Relaxed structures from a DFT study of these cases:
- a 2-atom Au cluster on Ti(0001)
- a single Au adatom on Ti(0001)
- a 3-atom Au cluster on Ti(0001)
- a 4-atom Au cluster on Ti(0001)
- a 5-atom Au cluster on Ti(0001)
- a 6-atom Au cluster on Ti(0001)

They can include metastable forms and reference structures, such as a clean host or a free molecule. Learned potentials proposed many of the starting structures, and made any amorphous part.

A slab (Au4Ti64, net moment 11.7 μB), relaxed in PBEsol with the first 32 atoms held:
68
Lattice="11.6044 0 0 5.8022 10.0497 0 0 0 25.1666" pbc="T T F"
Ti 0 0 1.982
Ti 2.901 0 1.982
Ti 5.802 0 1.982
Ti 8.703 0 1.982
Ti 1.45 2.512 1.982
Ti 4.352 2.512 1.982
Ti 7.253 2.512 1.982
Ti 10.154 2.512 1.982
Ti 2.901 5.025 1.982
Ti 5.802 5.025 1.982
Ti 8.703 5.025 1.982
Ti 11.604 5.025 1.982
Ti 4.352 7.537 1.982
Ti 7.253 7.537 1.982
Ti 10.154 7.537 1.982
Ti 13.055 7.537 1.982
Ti 2.901 1.675 4.273
Ti 5.802 1.675 4.273
Ti 8.703 1.675 4.273
Ti 11.604 1.675 4.273
Ti 4.352 4.187 4.273
Ti 7.253 4.187 4.273
Ti 10.154 4.187 4.273
Ti 13.055 4.187 4.273
Ti 5.802 6.7 4.273
Ti 8.703 6.7 4.273
Ti 11.604 6.7 4.273
Ti 14.506 6.7 4.273
Ti 7.253 9.212 4.273
Ti 10.154 9.212 4.273
Ti 13.055 9.212 4.273
Ti 15.956 9.212 4.273
Ti 5.808 0.014 6.633
Ti 1.437 2.453 6.628
Ti 4.339 2.513 6.632
Ti 7.207 2.553 6.629
Ti 10.263 2.568 6.612
Ti 8.7 4.901 6.611
Ti 2.96 5.022 6.643
Ti 11.501 5.091 6.612
Ti 7.227 7.591 6.643
Ti 10.215 7.557 6.628
Ti 8.716 10.038 6.633
Ti 14.474 10 6.643
Ti 11.506 0.06 6.67
Ti 5.907 5.084 6.673
Ti 13.057 7.42 6.672
Ti 4.355 7.535 6.756
Ti 8.789 1.702 8.699
Ti 12.987 4.248 8.698
Ti 8.686 6.608 8.695
Ti 2.874 1.696 8.816
Ti 5.831 1.689 8.819
Ti 4.445 4.224 8.793
Ti 10.154 4.185 8.845
Ti 13.039 9.114 8.792
Ti 10.15 9.175 8.819
Ti 7.177 9.276 8.791
Ti 11.612 1.721 8.892
Ti 7.29 4.156 8.894
Ti 14.499 6.628 8.893
Ti 5.874 6.728 8.895
Ti 11.562 6.682 8.892
Ti 15.899 9.256 8.89
Au 7.408 0.791 10.718
Au 2.86 3.509 10.717
Au 8.579 8.254 10.716
Au 4.347 0.835 10.842

A slab (Au4Ti64, net moment 13.4 μB), relaxed in PBEsol with the first 32 atoms held:
68
Lattice="11.6044 0 0 5.8022 10.0497 0 0 0 25.1666" pbc="T T F"
Ti 0 0 1.982
Ti 2.901 0 1.982
Ti 5.802 0 1.982
Ti 8.703 0 1.982
Ti 1.45 2.512 1.982
Ti 4.352 2.512 1.982
Ti 7.253 2.512 1.982
Ti 10.154 2.512 1.982
Ti 2.901 5.025 1.982
Ti 5.802 5.025 1.982
Ti 8.703 5.025 1.982
Ti 11.604 5.025 1.982
Ti 4.352 7.537 1.982
Ti 7.253 7.537 1.982
Ti 10.154 7.537 1.982
Ti 13.055 7.537 1.982
Ti 2.901 1.675 4.273
Ti 5.802 1.675 4.273
Ti 8.703 1.675 4.273
Ti 11.604 1.675 4.273
Ti 4.352 4.187 4.273
Ti 7.253 4.187 4.273
Ti 10.154 4.187 4.273
Ti 13.055 4.187 4.273
Ti 5.802 6.7 4.273
Ti 8.703 6.7 4.273
Ti 11.604 6.7 4.273
Ti 14.506 6.7 4.273
Ti 7.253 9.212 4.273
Ti 10.154 9.212 4.273
Ti 13.055 9.212 4.273
Ti 15.956 9.212 4.273
Ti 1.474 2.521 6.626
Ti 7.234 2.523 6.622
Ti 10.159 2.514 6.646
Ti 2.93 5.042 6.599
Ti 5.777 5.045 6.597
Ti 8.69 5.043 6.624
Ti 11.626 5.043 6.625
Ti 4.357 7.507 6.598
Ti 5.813 10.03 6.625
Ti 14.505 10.029 6.623
Ti 2.889 0.014 6.696
Ti 5.83 0.015 6.701
Ti 4.357 2.508 6.705
Ti 7.265 7.543 6.706
Ti 10.159 7.516 6.698
Ti 13.053 7.547 6.706
Ti 11.653 1.65 8.809
Ti 8.658 1.652 8.802
Ti 4.356 4.231 8.803
Ti 7.191 4.229 8.75
Ti 10.157 4.245 8.804
Ti 13.123 4.226 8.756
Ti 5.773 6.684 8.805
Ti 14.545 6.683 8.803
Ti 15.96 9.142 8.751
Ti 10.16 9.215 8.808
Ti 2.887 1.691 8.858
Ti 5.825 1.695 8.86
Ti 8.705 6.68 8.86
Ti 11.614 6.68 8.86
Ti 7.239 9.224 8.857
Ti 13.085 9.225 8.863
Au 10.145 0.727 10.779
Au 8.607 3.409 10.777
Au 11.699 3.409 10.781
Au 10.151 2.513 12.856

A slab (Au4Ti64, net moment 7.7 μB), relaxed in r2SCAN+rVV10 with the first 32 atoms held:
68
Lattice="11.712 0 0 5.856 10.1429 0 0 0 25.4" pbc="T T F"
Ti 0 0 2
Ti 2.928 0 2
Ti 5.856 0 2
Ti 8.784 0 2
Ti 1.464 2.535 2
Ti 4.392 2.535 2
Ti 7.32 2.535 2
Ti 10.248 2.535 2
Ti 2.928 5.072 2
Ti 5.856 5.072 2
Ti 8.784 5.072 2
Ti 11.712 5.072 2
Ti 4.392 7.607 2
Ti 7.32 7.607 2
Ti 10.248 7.607 2
Ti 13.176 7.607 2
Ti 2.928 1.691 4.313
Ti 5.856 1.691 4.313
Ti 8.784 1.691 4.313
Ti 11.712 1.691 4.313
Ti 4.392 4.226 4.313
Ti 7.32 4.226 4.313
Ti 10.248 4.226 4.313
Ti 13.176 4.226 4.313
Ti 5.856 6.762 4.313
Ti 8.784 6.762 4.313
Ti 11.712 6.762 4.313
Ti 14.64 6.762 4.313
Ti 7.32 9.297 4.313
Ti 10.248 9.297 4.313
Ti 13.176 9.297 4.313
Ti 16.104 9.297 4.313
Ti 13.174 7.609 6.6
Ti 0 0 6.795
Ti 5.811 0.017 6.756
Ti 8.824 0.016 6.759
Ti 4.411 2.548 6.755
Ti 7.316 2.478 6.792
Ti 10.217 2.546 6.756
Ti 13.171 2.546 6.796
Ti 2.918 5.027 6.757
Ti 11.717 5.027 6.758
Ti 5.803 5.099 6.792
Ti 8.831 5.1 6.789
Ti 4.427 7.636 6.758
Ti 7.314 7.577 6.758
Ti 10.209 7.635 6.756
Ti 8.782 10.139 6.793
Ti 11.751 6.788 8.822
Ti 14.597 6.786 8.822
Ti 13.172 9.252 8.823
Ti 7.321 4.227 8.924
Ti 2.937 1.698 8.955
Ti 5.823 1.694 9.004
Ti 8.811 1.694 9.007
Ti 11.694 1.699 8.957
Ti 4.376 4.197 9.002
Ti 10.258 4.198 9.001
Ti 5.87 6.785 9.008
Ti 8.765 6.785 9.004
Ti 7.317 9.28 8.959
Ti 13.175 4.243 9.062
Ti 10.257 9.292 9.055
Ti 16.093 9.292 9.056
Au 7.315 0.553 10.917
Au 4.131 6.056 10.916
Au 10.502 6.058 10.914
Au 13.175 7.607 10.921

A slab (Au4Ti64, net moment 11.3 μB), relaxed in RPBE with the first 32 atoms held:
68
Lattice="11.8676 0 0 5.9338 10.2777 0 0 0 25.7376" pbc="T T F"
Ti 0 0 2.027
Ti 2.967 0 2.027
Ti 5.934 0 2.027
Ti 8.9 0 2.027
Ti 1.483 2.569 2.027
Ti 4.451 2.569 2.027
Ti 7.418 2.569 2.027
Ti 10.384 2.569 2.027
Ti 2.967 5.139 2.027
Ti 5.934 5.139 2.027
Ti 8.9 5.139 2.027
Ti 11.867 5.139 2.027
Ti 4.451 7.708 2.027
Ti 7.418 7.708 2.027
Ti 10.384 7.708 2.027
Ti 13.351 7.708 2.027
Ti 2.967 1.713 4.37
Ti 5.934 1.713 4.37
Ti 8.9 1.713 4.37
Ti 11.867 1.713 4.37
Ti 4.451 4.282 4.37
Ti 7.418 4.282 4.37
Ti 10.384 4.282 4.37
Ti 13.351 4.282 4.37
Ti 5.934 6.852 4.37
Ti 8.9 6.852 4.37
Ti 11.867 6.852 4.37
Ti 14.835 6.852 4.37
Ti 7.418 9.421 4.37
Ti 10.384 9.421 4.37
Ti 13.351 9.421 4.37
Ti 16.318 9.421 4.37
Ti 5.929 0 6.834
Ti 8.908 0 6.834
Ti 4.454 2.566 6.763
Ti 10.381 2.567 6.763
Ti 13.348 2.572 6.835
Ti 2.966 5.113 6.829
Ti 11.869 5.12 6.833
Ti 4.468 7.712 6.829
Ti 7.417 7.7 6.762
Ti 10.37 7.71 6.832
Ti 13.35 7.709 6.761
Ti 8.909 10.27 6.834
Ti 17.795 10.273 6.836
Ti 7.417 2.551 6.859
Ti 5.918 5.144 6.859
Ti 8.916 5.145 6.859
Ti 2.985 1.721 8.994
Ti 5.882 1.735 9.033
Ti 8.951 1.734 9.032
Ti 11.845 1.722 8.998
Ti 4.447 4.218 9.034
Ti 10.386 4.219 9.033
Ti 5.984 6.879 9.034
Ti 8.85 6.879 9.035
Ti 11.883 6.857 9.021
Ti 14.821 6.854 9.013
Ti 7.417 9.393 8.993
Ti 13.352 9.396 9.028
Ti 7.417 4.279 9.079
Ti 13.351 4.274 9.084
Ti 10.38 9.42 9.08
Ti 16.322 9.418 9.081
Au 7.417 0.846 11.055
Au 4.436 6 11.051
Au 10.395 5.995 11.052
Au 13.363 7.688 11.126

A slab (Au4Ti64, net moment 4.7 μB), relaxed in r2SCAN+rVV10 with the first 32 atoms held:
68
Lattice="11.712 0 0 5.856 10.1429 0 0 0 25.4" pbc="T T F"
Ti 0 0 2
Ti 2.928 0 2
Ti 5.856 0 2
Ti 8.784 0 2
Ti 1.464 2.535 2
Ti 4.392 2.535 2
Ti 7.32 2.535 2
Ti 10.248 2.535 2
Ti 2.928 5.072 2
Ti 5.856 5.072 2
Ti 8.784 5.072 2
Ti 11.712 5.072 2
Ti 4.392 7.607 2
Ti 7.32 7.607 2
Ti 10.248 7.607 2
Ti 13.176 7.607 2
Ti 2.928 1.691 4.313
Ti 5.856 1.691 4.313
Ti 8.784 1.691 4.313
Ti 11.712 1.691 4.313
Ti 4.392 4.226 4.313
Ti 7.32 4.226 4.313
Ti 10.248 4.226 4.313
Ti 13.176 4.226 4.313
Ti 5.856 6.762 4.313
Ti 8.784 6.762 4.313
Ti 11.712 6.762 4.313
Ti 14.64 6.762 4.313
Ti 7.32 9.297 4.313
Ti 10.248 9.297 4.313
Ti 13.176 9.297 4.313
Ti 16.104 9.297 4.313
Ti 2.941 5.079 6.737
Ti 5.841 5.081 6.737
Ti 4.394 7.591 6.737
Ti 2.918 0.007 6.795
Ti 5.871 0.008 6.796
Ti 1.471 2.548 6.753
Ti 4.393 2.534 6.797
Ti 7.313 2.549 6.75
Ti 10.25 2.535 6.76
Ti 8.771 5.071 6.75
Ti 11.728 5.072 6.752
Ti 7.323 7.608 6.797
Ti 10.248 7.592 6.796
Ti 13.174 7.611 6.798
Ti 5.851 10.132 6.751
Ti 14.648 10.131 6.751
Ti 7.268 4.257 8.938
Ti 13.226 4.255 8.942
Ti 16.105 9.239 8.939
Ti 2.915 1.715 8.996
Ti 5.871 1.717 8.998
Ti 8.754 1.675 8.951
Ti 11.741 1.673 8.956
Ti 4.392 4.25 8.961
Ti 10.247 4.259 8.953
Ti 8.77 6.736 8.997
Ti 11.728 6.737 8.997
Ti 5.837 6.751 8.962
Ti 14.661 6.75 8.96
Ti 7.293 9.297 8.995
Ti 10.25 9.298 8.971
Ti 13.207 9.298 9
Au 10.239 0.759 10.971
Au 8.704 3.426 10.97
Au 11.782 3.425 10.973
Au 10.243 2.534 13.077

A slab (Au4Ti64, net moment 7.3 μB), relaxed in RPBE with the first 32 atoms held:
68
Lattice="11.8676 0 0 5.9338 10.2777 0 0 0 25.7376" pbc="T T F"
Ti 0 0 2.027
Ti 2.967 0 2.027
Ti 5.934 0 2.027
Ti 8.9 0 2.027
Ti 1.483 2.569 2.027
Ti 4.451 2.569 2.027
Ti 7.418 2.569 2.027
Ti 10.384 2.569 2.027
Ti 2.967 5.139 2.027
Ti 5.934 5.139 2.027
Ti 8.9 5.139 2.027
Ti 11.867 5.139 2.027
Ti 4.451 7.708 2.027
Ti 7.418 7.708 2.027
Ti 10.384 7.708 2.027
Ti 13.351 7.708 2.027
Ti 2.967 1.713 4.37
Ti 5.934 1.713 4.37
Ti 8.9 1.713 4.37
Ti 11.867 1.713 4.37
Ti 4.451 4.282 4.37
Ti 7.418 4.282 4.37
Ti 10.384 4.282 4.37
Ti 13.351 4.282 4.37
Ti 5.934 6.852 4.37
Ti 8.9 6.852 4.37
Ti 11.867 6.852 4.37
Ti 14.835 6.852 4.37
Ti 7.418 9.421 4.37
Ti 10.384 9.421 4.37
Ti 13.351 9.421 4.37
Ti 16.318 9.421 4.37
Ti 2.953 0.007 6.84
Ti 5.949 0.008 6.841
Ti 1.488 2.573 6.808
Ti 7.411 2.574 6.806
Ti 10.385 2.569 6.845
Ti 2.98 5.146 6.779
Ti 5.918 5.148 6.779
Ti 8.894 5.141 6.807
Ti 11.875 5.142 6.808
Ti 4.451 7.691 6.779
Ti 10.383 7.691 6.841
Ti 5.933 10.272 6.808
Ti 14.834 10.27 6.807
Ti 4.45 2.561 6.853
Ti 7.423 7.711 6.853
Ti 13.342 7.714 6.853
Ti 2.945 1.717 9.047
Ti 5.954 1.718 9.049
Ti 4.449 4.311 9.006
Ti 7.37 4.308 8.999
Ti 13.394 4.307 9.001
Ti 5.907 6.836 9.006
Ti 8.905 6.829 9.048
Ti 11.86 6.831 9.048
Ti 14.859 6.836 9.005
Ti 7.401 9.435 9.047
Ti 10.383 9.42 9.009
Ti 16.317 9.368 9
Ti 8.866 1.694 9.061
Ti 11.899 1.692 9.065
Ti 10.384 4.319 9.063
Ti 13.366 9.436 9.05
Au 10.376 0.715 11.107
Au 8.776 3.496 11.105
Au 11.987 3.496 11.107
Au 10.382 2.57 13.251

A slab (Au5Ti64, net moment 11.4 μB), relaxed in PBEsol with the first 32 atoms held:
69
Lattice="11.6044 0 0 5.8022 10.0497 0 0 0 25.1666" pbc="T T F"
Ti 0 0 1.982
Ti 2.901 0 1.982
Ti 5.802 0 1.982
Ti 8.703 0 1.982
Ti 1.45 2.512 1.982
Ti 4.352 2.512 1.982
Ti 7.253 2.512 1.982
Ti 10.154 2.512 1.982
Ti 2.901 5.025 1.982
Ti 5.802 5.025 1.982
Ti 8.703 5.025 1.982
Ti 11.604 5.025 1.982
Ti 4.352 7.537 1.982
Ti 7.253 7.537 1.982
Ti 10.154 7.537 1.982
Ti 13.055 7.537 1.982
Ti 2.901 1.675 4.273
Ti 5.802 1.675 4.273
Ti 8.703 1.675 4.273
Ti 11.604 1.675 4.273
Ti 4.352 4.187 4.273
Ti 7.253 4.187 4.273
Ti 10.154 4.187 4.273
Ti 13.055 4.187 4.273
Ti 5.802 6.7 4.273
Ti 8.703 6.7 4.273
Ti 11.604 6.7 4.273
Ti 14.506 6.7 4.273
Ti 7.253 9.212 4.273
Ti 10.154 9.212 4.273
Ti 13.055 9.212 4.273
Ti 15.956 9.212 4.273
Ti 0.017 0.007 6.635
Ti 3.005 0.054 6.641
Ti 8.549 0.07 6.646
Ti 4.31 2.538 6.613
Ti 14.456 5.033 6.644
Ti 4.366 7.511 6.606
Ti 7.246 7.565 6.583
Ti 10.086 7.575 6.627
Ti 13.111 7.587 6.611
Ti 11.603 9.929 6.613
Ti 1.438 2.449 6.722
Ti 10.154 2.398 6.67
Ti 7.306 2.625 6.688
Ti 5.826 5.037 6.666
Ti 11.622 4.978 6.656
Ti 8.727 5.08 6.667
Ti 5.82 1.575 8.69
Ti 11.576 6.715 8.742
Ti 15.857 9.289 8.717
Ti 10.134 4.096 8.79
Ti 4.346 4.167 8.797
Ti 14.52 6.743 8.8
Ti 5.845 6.782 8.81
Ti 8.629 6.775 8.827
Ti 7.326 9.297 8.752
Ti 11.578 1.607 8.913
Ti 2.981 1.678 8.882
Ti 8.647 1.679 8.905
Ti 13.058 4.134 8.879
Ti 7.289 4.268 8.923
Ti 10.168 9.194 8.881
Ti 13.018 9.166 8.901
Au 5.733 3.149 10.745
Au 10.154 5.808 10.738
Au 5.729 8.599 10.708
Au 4.382 5.879 10.83
Au 13.047 5.935 10.819

A slab (Au5Ti64, net moment 11.6 μB), relaxed in PBEsol with the first 32 atoms held:
69
Lattice="11.6044 0 0 5.8022 10.0497 0 0 0 25.1666" pbc="T T F"
Ti 0 0 1.982
Ti 2.901 0 1.982
Ti 5.802 0 1.982
Ti 8.703 0 1.982
Ti 1.45 2.512 1.982
Ti 4.352 2.512 1.982
Ti 7.253 2.512 1.982
Ti 10.154 2.512 1.982
Ti 2.901 5.025 1.982
Ti 5.802 5.025 1.982
Ti 8.703 5.025 1.982
Ti 11.604 5.025 1.982
Ti 4.352 7.537 1.982
Ti 7.253 7.537 1.982
Ti 10.154 7.537 1.982
Ti 13.055 7.537 1.982
Ti 2.901 1.675 4.273
Ti 5.802 1.675 4.273
Ti 8.703 1.675 4.273
Ti 11.604 1.675 4.273
Ti 4.352 4.187 4.273
Ti 7.253 4.187 4.273
Ti 10.154 4.187 4.273
Ti 13.055 4.187 4.273
Ti 5.802 6.7 4.273
Ti 8.703 6.7 4.273
Ti 11.604 6.7 4.273
Ti 14.506 6.7 4.273
Ti 7.253 9.212 4.273
Ti 10.154 9.212 4.273
Ti 13.055 9.212 4.273
Ti 15.956 9.212 4.273
Ti 2.87 0.079 6.582
Ti 8.759 0.067 6.637
Ti 1.47 2.505 6.624
Ti 5.768 4.895 6.601
Ti 2.958 5.016 6.636
Ti 11.634 5.022 6.633
Ti 15.918 7.583 6.619
Ti 5.81 9.996 6.564
Ti 11.586 10.021 6.613
Ti 4.318 2.489 6.701
Ti 7.321 2.463 6.723
Ti 10.123 2.55 6.682
Ti 8.628 5.129 6.671
Ti 10.095 7.523 6.68
Ti 13.055 7.523 6.687
Ti 7.295 7.578 6.66
Ti 5.817 6.581 8.699
Ti 5.803 1.641 8.823
Ti 11.606 1.599 8.757
Ti 7.24 4.182 8.812
Ti 13.064 4.166 8.791
Ti 10.088 4.277 8.792
Ti 11.524 6.708 8.847
Ti 14.556 6.666 8.848
Ti 16.015 9.233 8.809
Ti 7.293 9.265 8.798
Ti 10.072 9.299 8.758
Ti 13.08 9.307 8.786
Ti 2.857 1.675 8.881
Ti 4.352 4.166 8.874
Ti 8.778 1.654 8.958
Ti 8.646 6.752 8.978
Au 11.522 3.323 10.728
Au 5.86 8.163 10.723
Au 14.534 8.385 10.847
Au 11.578 8.534 10.759
Au 12.996 5.842 10.862

A slab (Au5Ti64, net moment 12.7 μB), relaxed in PBEsol with the first 32 atoms held:
69
Lattice="11.6044 0 0 5.8022 10.0497 0 0 0 25.1666" pbc="T T F"
Ti 0 0 1.982
Ti 2.901 0 1.982
Ti 5.802 0 1.982
Ti 8.703 0 1.982
Ti 1.45 2.512 1.982
Ti 4.352 2.512 1.982
Ti 7.253 2.512 1.982
Ti 10.154 2.512 1.982
Ti 2.901 5.025 1.982
Ti 5.802 5.025 1.982
Ti 8.703 5.025 1.982
Ti 11.604 5.025 1.982
Ti 4.352 7.537 1.982
Ti 7.253 7.537 1.982
Ti 10.154 7.537 1.982
Ti 13.055 7.537 1.982
Ti 2.901 1.675 4.273
Ti 5.802 1.675 4.273
Ti 8.703 1.675 4.273
Ti 11.604 1.675 4.273
Ti 4.352 4.187 4.273
Ti 7.253 4.187 4.273
Ti 10.154 4.187 4.273
Ti 13.055 4.187 4.273
Ti 5.802 6.7 4.273
Ti 8.703 6.7 4.273
Ti 11.604 6.7 4.273
Ti 14.506 6.7 4.273
Ti 7.253 9.212 4.273
Ti 10.154 9.212 4.273
Ti 13.055 9.212 4.273
Ti 15.956 9.212 4.273
Ti 2.929 0.005 6.642
Ti 5.787 0.004 6.639
Ti 8.739 0.049 6.61
Ti 11.577 0.048 6.61
Ti 8.733 4.959 6.605
Ti 11.584 4.958 6.605
Ti 7.183 7.561 6.643
Ti 10.157 7.615 6.568
Ti 13.134 7.562 6.644
Ti 1.482 2.466 6.665
Ti 4.354 2.544 6.724
Ti 7.234 2.469 6.663
Ti 10.158 2.507 6.652
Ti 5.831 5.096 6.682
Ti 14.484 5.097 6.683
Ti 4.355 7.519 6.727
Ti 8.703 6.679 8.694
Ti 11.611 6.678 8.693
Ti 8.708 1.696 8.837
Ti 11.607 1.694 8.837
Ti 7.236 4.146 8.81
Ti 13.078 4.145 8.811
Ti 4.354 4.239 8.816
Ti 10.159 9.236 8.847
Ti 7.201 9.277 8.772
Ti 13.113 9.278 8.773
Ti 15.959 9.255 8.792
Ti 2.907 1.646 8.87
Ti 5.803 1.646 8.864
Ti 10.158 4.173 8.855
Ti 5.821 6.716 8.94
Ti 14.492 6.715 8.942
Au 8.599 5.184 10.819
Au 11.717 5.186 10.819
Au 8.576 8.236 10.757
Au 11.739 8.234 10.757
Au 10.157 6.763 12.508

A slab (Au5Ti64, net moment 8.4 μB), relaxed in r2SCAN+rVV10 with the first 32 atoms held:
69
Lattice="11.712 0 0 5.856 10.1429 0 0 0 25.4" pbc="T T F"
Ti 0 0 2
Ti 2.928 0 2
Ti 5.856 0 2
Ti 8.784 0 2
Ti 1.464 2.535 2
Ti 4.392 2.535 2
Ti 7.32 2.535 2
Ti 10.248 2.535 2
Ti 2.928 5.072 2
Ti 5.856 5.072 2
Ti 8.784 5.072 2
Ti 11.712 5.072 2
Ti 4.392 7.607 2
Ti 7.32 7.607 2
Ti 10.248 7.607 2
Ti 13.176 7.607 2
Ti 2.928 1.691 4.313
Ti 5.856 1.691 4.313
Ti 8.784 1.691 4.313
Ti 11.712 1.691 4.313
Ti 4.392 4.226 4.313
Ti 7.32 4.226 4.313
Ti 10.248 4.226 4.313
Ti 13.176 4.226 4.313
Ti 5.856 6.762 4.313
Ti 8.784 6.762 4.313
Ti 11.712 6.762 4.313
Ti 14.64 6.762 4.313
Ti 7.32 9.297 4.313
Ti 10.248 9.297 4.313
Ti 13.176 9.297 4.313
Ti 16.104 9.297 4.313
Ti 2.933 0.039 6.747
Ti 4.412 2.516 6.749
Ti 7.318 7.647 6.732
Ti 10.202 7.6 6.74
Ti 13.16 7.649 6.731
Ti 16.122 7.64 6.733
Ti 11.726 10.133 6.746
Ti 8.742 0.011 6.779
Ti 11.7 0.01 6.78
Ti 10.237 2.519 6.756
Ti 1.479 2.554 6.791
Ti 7.316 2.581 6.8
Ti 5.856 5.077 6.762
Ti 8.795 5.116 6.78
Ti 11.733 5.068 6.788
Ti 14.609 5.088 6.764
Ti 4.37 4.199 8.934
Ti 5.883 6.783 8.936
Ti 11.675 6.81 8.921
Ti 14.638 6.829 8.918
Ti 10.25 9.304 8.941
Ti 5.871 1.627 8.969
Ti 2.949 1.7 8.978
Ti 8.781 1.689 8.983
Ti 11.714 1.713 8.972
Ti 10.23 4.192 8.951
Ti 13.185 4.228 9.042
Ti 7.342 4.273 9.018
Ti 8.715 6.821 8.986
Ti 13.153 9.284 8.998
Ti 16.072 9.334 8.973
Ti 7.365 9.36 8.959
Au 10.255 5.91 10.933
Au 5.87 8.464 10.945
Au 5.808 3.359 10.959
Au 4.35 5.927 10.976
Au 13.171 6.063 10.991

A slab (Au5Ti64, net moment 13.7 μB), relaxed in RPBE with the first 32 atoms held:
69
Lattice="11.8676 0 0 5.9338 10.2777 0 0 0 25.7376" pbc="T T F"
Ti 0 0 2.027
Ti 2.967 0 2.027
Ti 5.934 0 2.027
Ti 8.9 0 2.027
Ti 1.483 2.569 2.027
Ti 4.451 2.569 2.027
Ti 7.418 2.569 2.027
Ti 10.384 2.569 2.027
Ti 2.967 5.139 2.027
Ti 5.934 5.139 2.027
Ti 8.9 5.139 2.027
Ti 11.867 5.139 2.027
Ti 4.451 7.708 2.027
Ti 7.418 7.708 2.027
Ti 10.384 7.708 2.027
Ti 13.351 7.708 2.027
Ti 2.967 1.713 4.37
Ti 5.934 1.713 4.37
Ti 8.9 1.713 4.37
Ti 11.867 1.713 4.37
Ti 4.451 4.282 4.37
Ti 7.418 4.282 4.37
Ti 10.384 4.282 4.37
Ti 13.351 4.282 4.37
Ti 5.934 6.852 4.37
Ti 8.9 6.852 4.37
Ti 11.867 6.852 4.37
Ti 14.835 6.852 4.37
Ti 7.418 9.421 4.37
Ti 10.384 9.421 4.37
Ti 13.351 9.421 4.37
Ti 16.318 9.421 4.37
Ti 3.058 0.04 6.78
Ti 8.813 0.036 6.809
Ti 11.851 0.012 6.819
Ti 1.47 2.498 6.845
Ti 10.401 2.508 6.823
Ti 4.434 2.598 6.796
Ti 7.451 2.643 6.848
Ti 2.967 5.133 6.829
Ti 11.89 5.118 6.831
Ti 8.939 5.162 6.822
Ti 4.458 7.705 6.799
Ti 7.403 7.72 6.75
Ti 10.35 7.727 6.796
Ti 13.378 7.726 6.792
Ti 11.888 10.203 6.78
Ti 5.953 5.159 6.854
Ti 5.948 1.63 8.938
Ti 7.496 9.502 8.938
Ti 3.02 1.712 9.044
Ti 10.383 4.211 9.018
Ti 8.833 6.916 9.005
Ti 11.833 6.863 9.003
Ti 14.835 6.871 9.03
Ti 5.971 6.953 9.049
Ti 10.401 9.412 9.039
Ti 16.243 9.479 8.985
Ti 8.89 1.716 9.061
Ti 11.859 1.688 9.103
Ti 13.367 4.211 9.05
Ti 4.479 4.253 9.063
Ti 7.469 4.343 9.098
Ti 13.332 9.381 9.057
Au 10.282 5.954 11.04
Au 5.968 8.862 11.024
Au 5.997 3.22 11.065
Au 4.487 6.042 11.125
Au 13.319 5.984 11.101

A slab (Au5Ti64, net moment 7.1 μB), relaxed in r2SCAN+rVV10 with the first 32 atoms held:
69
Lattice="11.712 0 0 5.856 10.1429 0 0 0 25.4" pbc="T T F"
Ti 0 0 2
Ti 2.928 0 2
Ti 5.856 0 2
Ti 8.784 0 2
Ti 1.464 2.535 2
Ti 4.392 2.535 2
Ti 7.32 2.535 2
Ti 10.248 2.535 2
Ti 2.928 5.072 2
Ti 5.856 5.072 2
Ti 8.784 5.072 2
Ti 11.712 5.072 2
Ti 4.392 7.607 2
Ti 7.32 7.607 2
Ti 10.248 7.607 2
Ti 13.176 7.607 2
Ti 2.928 1.691 4.313
Ti 5.856 1.691 4.313
Ti 8.784 1.691 4.313
Ti 11.712 1.691 4.313
Ti 4.392 4.226 4.313
Ti 7.32 4.226 4.313
Ti 10.248 4.226 4.313
Ti 13.176 4.226 4.313
Ti 5.856 6.762 4.313
Ti 8.784 6.762 4.313
Ti 11.712 6.762 4.313
Ti 14.64 6.762 4.313
Ti 7.32 9.297 4.313
Ti 10.248 9.297 4.313
Ti 13.176 9.297 4.313
Ti 16.104 9.297 4.313
Ti 8.811 5.012 6.733
Ti 11.683 5.012 6.732
Ti 10.247 7.664 6.676
Ti 8.782 0.017 6.758
Ti 11.712 0.017 6.758
Ti 1.472 2.513 6.773
Ti 4.391 2.536 6.768
Ti 7.307 2.515 6.771
Ti 10.247 2.513 6.764
Ti 5.901 5.096 6.79
Ti 14.59 5.094 6.79
Ti 4.391 7.537 6.829
Ti 7.261 7.626 6.76
Ti 13.233 7.626 6.761
Ti 8.794 10.109 6.771
Ti 11.7 10.11 6.771
Ti 8.807 6.746 8.836
Ti 11.688 6.745 8.836
Ti 4.39 4.246 8.927
Ti 16.104 9.282 8.938
Ti 2.93 1.664 8.961
Ti 5.852 1.663 8.961
Ti 8.79 1.696 8.974
Ti 11.702 1.696 8.976
Ti 7.343 4.19 8.997
Ti 10.246 4.165 9.02
Ti 13.15 4.191 8.999
Ti 7.29 9.325 8.979
Ti 10.248 9.311 9.014
Ti 13.203 9.324 8.98
Ti 14.591 6.75 9.082
Ti 5.905 6.75 9.083
Au 8.717 5.279 10.994
Au 11.773 5.278 10.995
Au 8.682 8.255 10.957
Au 11.81 8.253 10.958
Au 10.245 6.823 12.784
